Relaxed structures: YNbN2

Films of YNbN2 with (11-20) faces were cut to different thicknesses. Each has the bulk's composition, and bare surfaces. Indices refer to the conventional cell of the ordered crystal (P63/mmc). The in-plane lattice was held at the bulk's, and all atoms relaxed.

The (11-20) surface of YNbN2 (P63/mmc), 4.7 Å film, relaxed in r2SCAN:
24
Lattice="11.0621 0 0 0 5.5223 0 0 0 16.1636" pbc="T T F"
Y 0 2.761 6.318
Y 5.531 2.761 6.318
Nb 8.297 0.342 6.648
N 1.417 1.012 6.583
N 4.115 1.012 6.583
N 6.948 4.511 6.583
N 9.646 4.511 6.583
Nb 2.766 5.181 6.648
Y 0 0 8.082
Y 5.531 0 8.082
N 6.909 1.834 8.082
N 9.685 1.834 8.082
Nb 2.766 2.118 8.082
Nb 8.297 3.404 8.082
N 1.378 3.688 8.082
N 4.154 3.688 8.082
Nb 8.297 0.342 9.516
Nb 2.766 5.181 9.516
N 1.417 1.012 9.581
N 4.115 1.012 9.581
N 6.948 4.511 9.581
N 9.646 4.511 9.581
Y 0 2.761 9.846
Y 5.531 2.761 9.846

The (11-20) surface of YNbN2 (P63/mmc), 4.7 Å film, relaxed in PBEsol:
24
Lattice="10.9773 0 0 0 5.4799 0 0 0 16.1636" pbc="T T F"
Y 0 2.74 6.355
Y 5.489 2.74 6.355
N 1.422 0.997 6.596
N 4.067 0.997 6.596
N 6.91 4.482 6.596
N 9.556 4.482 6.596
Nb 8.233 0.399 6.683
Nb 2.744 5.081 6.683
Y 0 0 8.082
Y 5.489 0 8.082
N 6.863 1.825 8.082
N 9.603 1.825 8.082
Nb 2.744 2.065 8.082
Nb 8.233 3.415 8.082
N 1.374 3.655 8.082
N 4.115 3.655 8.082
Nb 8.233 0.399 9.481
Nb 2.744 5.081 9.481
N 1.422 0.997 9.568
N 4.067 0.997 9.568
N 6.91 4.482 9.568
N 9.556 4.482 9.568
Y 0 2.74 9.808
Y 5.489 2.74 9.808

The (11-20) surface of YNbN2 (P63/mmc), 6.3 Å film, relaxed in r2SCAN:
32
Lattice="11.0621 0 0 0 5.5223 0 0 0 17.7454" pbc="T T F"
Y 0 2.761 6.297
Y 5.531 2.761 6.297
N 1.421 0.987 6.643
N 4.11 0.987 6.643
N 6.952 4.535 6.643
N 9.642 4.535 6.643
Nb 8.297 0.43 6.685
Nb 2.766 5.092 6.685
N 6.966 1.783 7.936
N 9.627 1.783 7.936
N 1.435 3.74 7.936
N 4.096 3.74 7.936
Y 0 0 8.097
Y 5.531 0 8.097
Nb 2.766 2.033 8.074
Nb 8.297 3.49 8.074
Y 0 2.761 9.649
Y 5.531 2.761 9.649
Nb 8.297 0.728 9.671
Nb 2.766 4.794 9.671
N 1.435 0.979 9.809
N 4.096 0.979 9.809
N 6.966 4.544 9.809
N 9.627 4.544 9.809
N 6.952 1.774 11.102
N 9.642 1.774 11.102
Nb 2.766 2.331 11.06
Nb 8.297 3.191 11.06
N 1.421 3.748 11.102
N 4.11 3.748 11.102
Y 0 0 11.448
Y 5.531 0 11.448

The (11-20) surface of YNbN2 (P63/mmc), 6.3 Å film, relaxed in PBEsol:
32
Lattice="10.9773 0 0 0 5.4799 0 0 0 17.7454" pbc="T T F"
Y 0 2.74 6.34
Y 5.489 2.74 6.34
Nb 8.233 0.462 6.702
N 1.423 0.983 6.655
N 4.066 0.983 6.655
N 6.911 4.497 6.655
N 9.555 4.497 6.655
Nb 2.744 5.018 6.702
N 6.919 1.774 7.951
N 9.547 1.774 7.951
N 1.43 3.706 7.951
N 4.058 3.706 7.951
Y 0 0 8.093
Y 5.489 0 8.093
Nb 2.744 2.005 8.079
Nb 8.233 3.475 8.079
Nb 8.233 0.735 9.666
Y 0 2.74 9.653
Y 5.489 2.74 9.653
Nb 2.744 4.745 9.666
N 1.43 0.966 9.795
N 4.058 0.966 9.795
N 6.919 4.514 9.795
N 9.547 4.514 9.795
Nb 2.744 2.278 11.043
Nb 8.233 3.201 11.043
N 6.911 1.757 11.091
N 9.555 1.757 11.091
N 1.423 3.722 11.091
N 4.066 3.722 11.091
Y 0 0 11.406
Y 5.489 0 11.406

The (11-20) surface of YNbN2 (P63/mmc), 7.9 Å film, relaxed in r2SCAN:
40
Lattice="11.0621 0 0 0 5.5223 0 0 0 19.3272" pbc="T T F"
Y 0 2.761 6.27
Y 5.531 2.761 6.27
N 1.43 0.961 6.627
N 4.101 0.961 6.627
N 6.961 4.561 6.627
N 9.632 4.561 6.627
Nb 8.297 0.472 6.663
Nb 2.766 5.05 6.663
N 6.965 1.817 7.966
N 9.628 1.817 7.966
N 1.434 3.706 7.966
N 4.097 3.706 7.966
Y 0 0 8.068
Y 5.531 0 8.068
Nb 2.766 1.98 8.092
Nb 8.297 3.543 8.092
Nb 8.297 0.818 9.664
N 1.484 1.025 9.664
N 4.047 1.025 9.664
Y 0 2.761 9.664
Y 5.531 2.761 9.664
N 7.015 4.497 9.664
N 9.578 4.497 9.664
Nb 2.766 4.705 9.664
Nb 2.766 1.98 11.235
Nb 8.297 3.543 11.235
Y 0 0 11.259
Y 5.531 0 11.259
N 6.965 1.817 11.361
N 9.628 1.817 11.361
N 1.434 3.706 11.361
N 4.097 3.706 11.361
Nb 8.297 0.472 12.664
N 1.43 0.961 12.7
N 4.101 0.961 12.7
N 6.961 4.561 12.7
N 9.632 4.561 12.7
Nb 2.766 5.05 12.664
Y 0 2.761 13.058
Y 5.531 2.761 13.058

The (11-20) surface of YNbN2 (P63/mmc), 7.9 Å film, relaxed in PBEsol:
40
Lattice="10.9773 0 0 0 5.4799 0 0 0 19.3272" pbc="T T F"
Y 0 2.74 6.326
Y 5.489 2.74 6.326
N 1.432 0.956 6.643
N 4.056 0.956 6.643
N 6.921 4.524 6.643
N 9.545 4.524 6.643
Nb 8.233 0.511 6.692
Nb 2.744 4.969 6.692
N 6.917 1.802 7.99
N 9.549 1.802 7.99
N 1.428 3.677 7.99
N 4.06 3.677 7.99
Y 0 0 8.075
Y 5.489 0 8.075
Nb 2.744 1.956 8.096
Nb 8.233 3.524 8.096
Nb 8.233 0.815 9.664
N 1.482 1.005 9.664
N 4.007 1.005 9.664
Y 0 2.74 9.664
Y 5.489 2.74 9.664
N 6.971 4.475 9.664
N 9.495 4.475 9.664
Nb 2.744 4.665 9.664
Nb 2.744 1.956 11.231
Nb 8.233 3.524 11.231
Y 0 0 11.252
Y 5.489 0 11.252
N 6.917 1.802 11.337
N 9.549 1.802 11.337
N 1.428 3.677 11.337
N 4.06 3.677 11.337
Nb 8.233 0.511 12.635
Nb 2.744 4.969 12.635
N 1.432 0.956 12.684
N 4.056 0.956 12.684
N 6.921 4.524 12.684
N 9.545 4.524 12.684
Y 0 2.74 13.001
Y 5.489 2.74 13.001
